Relaxed crystal structures

Ca4S3 (R-3m), relaxed in r2SCAN+rVV10:
{"group": "R-3m", "cell": {"a": 3.984, "c": 39.254}, "sites": [["Ca", "6c", 0, 0, 0.1256], ["Ca", "6c", 0, 0, 0.375], ["S", "3a", 0, 0, 0], ["S", "6c", 0, 0, 0.2494]]}

InSn2S4 (R-3m), relaxed in r2SCAN+rVV10:
{"group": "R-3m", "cell": {"a": 3.847, "c": 38.018}, "sites": [["In", "3a", 0, 0, 0], ["Sn", "6c", 0, 0, 0.4272], ["S", "6c", 0, 0, 0.1299], ["S", "6c", 0, 0, 0.2951]]}

NaPb4S5 (I4/m), relaxed in r2SCAN+rVV10:
{"group": "I4/m", "cell": {"a": 9.247, "c": 5.799}, "sites": [["Na", "2a", 0, 0, 0], ["Pb", "8h", 0.2038, 0.4021, 0], ["S", "2b", 0, 0, 0.5], ["S", "8h", 0.3009, 0.0981, 0]]}

In11S16 (P-4m2), relaxed in r2SCAN+rVV10:
{"group": "P-4m2", "cell": {"a": 7.672, "c": 10.824}, "sites": [["In", "1a", 0, 0, 0], ["In", "2g", 0, 0.5, 0.2555], ["In", "4j", 0.2691, 0, 0.3782], ["In", "4k", 0.2533, 0.5, 0.8646], ["S", "4j", 0.2259, 0, 0.6195], ["S", "4j", 0.2641, 0, 0.1303], ["S", "4k", 0.2416, 0.5, 0.6311], ["S", "4k", 0.2626, 0.5, 0.1127]]}

Ca4S3 (I-43d), relaxed in r2SCAN+rVV10:
{"group": "I-43d", "cell": {"a": 8.476}, "sites": [["Ca", "16c", 0.0672, 0.0672, 0.0672], ["S", "12a", 0.375, 0, 0.25]]}
